Relaxed structures: CsRbMg2Bi2

In CsRbMg2Bi2, every Mg atom was replaced by Zn, Cd or Hg. Each began in the structure of CsRbMg2Bi2, and the atoms and the lattice relaxed within its symmetry.

CsRbMg2Bi2 (P4mm), relaxed in r2SCAN-L (VASP):
{"group": "P4mm", "cell": {"a": 4.985, "c": 8.971}, "sites": [["Bi", "1a", 0, 0, 0.1918], ["Bi", "1b", 0.5, 0.5, 0.8168], ["Cs", "1a", 0, 0, 0.6452], ["Mg", "2c", 0, 0.5, 0.0031], ["Rb", "1b", 0.5, 0.5, 0.3401]]}

CsRbMg2Bi2 (P4mm), relaxed in HISS+SOC (our DFT code):
{"group": "P4mm", "cell": {"a": 4.995, "c": 9.012}, "sites": [["Bi", "1a", 0, 0, 0.189], ["Bi", "1b", 0.5, 0.5, 0.8188], ["Cs", "1a", 0, 0, 0.6464], ["Mg", "2c", 0, 0.5, 0.0027], ["Rb", "1b", 0.5, 0.5, 0.3404]]}

CsRbMg2Bi2 (P4mm), relaxed in LDA (SIESTA):
{"group": "P4mm", "cell": {"a": 4.897, "c": 8.679}, "sites": [["Bi", "1a", 0, 0, 0.1977], ["Bi", "1b", 0.5, 0.5, 0.8073], ["Cs", "1a", 0, 0, 0.6448], ["Mg", "2c", 0, 0.5, 0.0019], ["Rb", "1b", 0.5, 0.5, 0.3465]]}

CsRbZn2Bi2 (P4mm), relaxed in r2SCAN+SOC (our DFT code):
{"group": "P4mm", "cell": {"a": 4.927, "c": 8.707}, "sites": [["Bi", "1a", 0, 0, 0.18], ["Bi", "1b", 0.5, 0.5, 0.83], ["Cs", "1a", 0, 0, 0.6634], ["Rb", "1b", 0.5, 0.5, 0.3191], ["Zn", "2c", 0, 0.5, 0.0038]]}

CsRbZn2Bi2 (P4mm), relaxed in r2SCAN-L (VASP):
{"group": "P4mm", "cell": {"a": 4.909, "c": 8.623}, "sites": [["Bi", "1a", 0, 0, 0.1841], ["Bi", "1b", 0.5, 0.5, 0.8253], ["Cs", "1a", 0, 0, 0.6608], ["Rb", "1b", 0.5, 0.5, 0.3232], ["Zn", "2c", 0, 0.5, 0.0033]]}

CsRbZn2Bi2 (P4mm), relaxed in HSE06 (our DFT code):
{"group": "P4mm", "cell": {"a": 4.87, "c": 8.921}, "sites": [["Bi", "1a", 0, 0, 0.1812], ["Bi", "1b", 0.5, 0.5, 0.8289], ["Cs", "1a", 0, 0, 0.66], ["Rb", "1b", 0.5, 0.5, 0.3225], ["Zn", "2c", 0, 0.5, 0.0037]]}

CsRbZn2Bi2 (P4mm), relaxed in HISS+SOC (our DFT code):
{"group": "P4mm", "cell": {"a": 4.887, "c": 8.843}, "sites": [["Bi", "1a", 0, 0, 0.1798], ["Bi", "1b", 0.5, 0.5, 0.8301], ["Cs", "1a", 0, 0, 0.6619], ["Rb", "1b", 0.5, 0.5, 0.3212], ["Zn", "2c", 0, 0.5, 0.0036]]}

CsRbCd2Bi2 (P4mm), relaxed in r2SCAN+SOC (our DFT code):
{"group": "P4mm", "cell": {"a": 5.099, "c": 8.881}, "sites": [["Bi", "1a", 0, 0, 0.1975], ["Bi", "1b", 0.5, 0.5, 0.8107], ["Cd", "2c", 0, 0.5, 0.003], ["Cs", "1a", 0, 0, 0.6603], ["Rb", "1b", 0.5, 0.5, 0.3255]]}

CsRbCd2Bi2 (P4mm), relaxed in r2SCAN-L (VASP):
{"group": "P4mm", "cell": {"a": 5.072, "c": 8.897}, "sites": [["Bi", "1a", 0, 0, 0.2014], ["Bi", "1b", 0.5, 0.5, 0.8069], ["Cd", "2c", 0, 0.5, 0.0029], ["Cs", "1a", 0, 0, 0.6568], ["Rb", "1b", 0.5, 0.5, 0.3289]]}

CsRbCd2Bi2 (P4mm), relaxed in HSE06 (our DFT code):
{"group": "P4mm", "cell": {"a": 5.04, "c": 9.053}, "sites": [["Bi", "1a", 0, 0, 0.1971], ["Bi", "1b", 0.5, 0.5, 0.8117], ["Cd", "2c", 0, 0.5, 0.003], ["Cs", "1a", 0, 0, 0.6564], ["Rb", "1b", 0.5, 0.5, 0.3288]]}

CsRbCd2Bi2 (P4mm), relaxed in HISS+SOC (our DFT code):
{"group": "P4mm", "cell": {"a": 5.028, "c": 9.063}, "sites": [["Bi", "1a", 0, 0, 0.1962], ["Bi", "1b", 0.5, 0.5, 0.8123], ["Cd", "2c", 0, 0.5, 0.003], ["Cs", "1a", 0, 0, 0.6563], ["Rb", "1b", 0.5, 0.5, 0.3292]]}

CsRbHg2Bi2 (P4mm), relaxed in PBEsol (our DFT code):
{"group": "P4mm", "cell": {"a": 5.157, "c": 8.443}, "sites": [["Bi", "1a", 0, 0, 0.1955], ["Bi", "1b", 0.5, 0.5, 0.8101], ["Cs", "1a", 0, 0, 0.6748], ["Hg", "2c", 0, 0.5, 0.0027], ["Rb", "1b", 0.5, 0.5, 0.3142]]}

CsRbHg2Bi2 (P4mm), relaxed in r2SCAN+SOC (our DFT code):
{"group": "P4mm", "cell": {"a": 5.322, "c": 8.426}, "sites": [["Bi", "1a", 0, 0, 0.1936], ["Bi", "1b", 0.5, 0.5, 0.8133], ["Cs", "1a", 0, 0, 0.6787], ["Hg", "2c", 0, 0.5, 0.0036], ["Rb", "1b", 0.5, 0.5, 0.3073]]}

CsRbHg2Bi2 (P4mm), relaxed in r2SCAN-L (VASP):
{"group": "P4mm", "cell": {"a": 5.293, "c": 8.489}, "sites": [["Bi", "1a", 0, 0, 0.1993], ["Bi", "1b", 0.5, 0.5, 0.8073], ["Cs", "1a", 0, 0, 0.676], ["Hg", "2c", 0, 0.5, 0.0033], ["Rb", "1b", 0.5, 0.5, 0.3107]]}

CsRbHg2Bi2 (P4mm), relaxed in HSE06 (our DFT code):
{"group": "P4mm", "cell": {"a": 5.147, "c": 8.822}, "sites": [["Bi", "1a", 0, 0, 0.1962], ["Bi", "1b", 0.5, 0.5, 0.8121], ["Cs", "1a", 0, 0, 0.6691], ["Hg", "2c", 0, 0.5, 0.003], ["Rb", "1b", 0.5, 0.5, 0.3167]]}

CsRbHg2Bi2 (P4mm), relaxed in HISS+SOC (our DFT code):
{"group": "P4mm", "cell": {"a": 5.266, "c": 8.538}, "sites": [["Bi", "1a", 0, 0, 0.1912], ["Bi", "1b", 0.5, 0.5, 0.8155], ["Cs", "1a", 0, 0, 0.6755], ["Hg", "2c", 0, 0.5, 0.0031], ["Rb", "1b", 0.5, 0.5, 0.3116]]}

CsRbHg2Bi2 (P4mm), relaxed in LDA (SIESTA):
{"group": "P4mm", "cell": {"a": 4.94, "c": 8.23}, "sites": [["Bi", "1a", 0, 0, 0.2079], ["Bi", "1b", 0.5, 0.5, 0.7973], ["Cs", "1a", 0, 0, 0.6685], ["Hg", "2c", 0, 0.5, 0.0028], ["Rb", "1b", 0.5, 0.5, 0.3207]]}

CsRbCd2Bi2 (P4mm), held on the lattice of CsRbMg2Bi2, relaxed in r2SCAN (our DFT code):
{"group": "P4mm", "cell": {"a": 5.009, "c": 8.98}, "sites": [["Bi", "1a", 0, 0, 0.1992], ["Bi", "1b", 0.5, 0.5, 0.8096], ["Cd", "2c", 0, 0.5, 0.003], ["Cs", "1a", 0, 0, 0.6541], ["Rb", "1b", 0.5, 0.5, 0.3312]]}

CsRbCd2Bi2 (P4mm), held on the lattice of CsRbMg2Bi2, relaxed in r2SCAN+SOC (our DFT code):
{"group": "P4mm", "cell": {"a": 5.006, "c": 8.997}, "sites": [["Bi", "1a", 0, 0, 0.1997], ["Bi", "1b", 0.5, 0.5, 0.8092], ["Cd", "2c", 0, 0.5, 0.0031], ["Cs", "1a", 0, 0, 0.6554], ["Rb", "1b", 0.5, 0.5, 0.3295]]}

CsRbCd2Bi2 (P4mm), held on the lattice of CsRbMg2Bi2, relaxed in r2SCAN-L (VASP):
{"group": "P4mm", "cell": {"a": 4.989, "c": 8.952}, "sites": [["Bi", "1a", 0, 0, 0.2035], ["Bi", "1b", 0.5, 0.5, 0.8053], ["Cd", "2c", 0, 0.5, 0.003], ["Cs", "1a", 0, 0, 0.6527], ["Rb", "1b", 0.5, 0.5, 0.3326]]}

CsRbCd2Bi2 (P4mm), held on the lattice of CsRbMg2Bi2, relaxed in HSE06 (our DFT code):
{"group": "P4mm", "cell": {"a": 5.008, "c": 8.995}, "sites": [["Bi", "1a", 0, 0, 0.1988], ["Bi", "1b", 0.5, 0.5, 0.8095], ["Cd", "2c", 0, 0.5, 0.0028], ["Cs", "1a", 0, 0, 0.6541], ["Rb", "1b", 0.5, 0.5, 0.332]]}

CsRbCd2Bi2 (P4mm), held on the lattice of CsRbMg2Bi2, relaxed in HISS+SOC (our DFT code):
{"group": "P4mm", "cell": {"a": 4.998, "c": 8.985}, "sites": [["Bi", "1a", 0, 0, 0.1981], ["Bi", "1b", 0.5, 0.5, 0.8097], ["Cd", "2c", 0, 0.5, 0.0027], ["Cs", "1a", 0, 0, 0.6539], ["Rb", "1b", 0.5, 0.5, 0.3328]]}
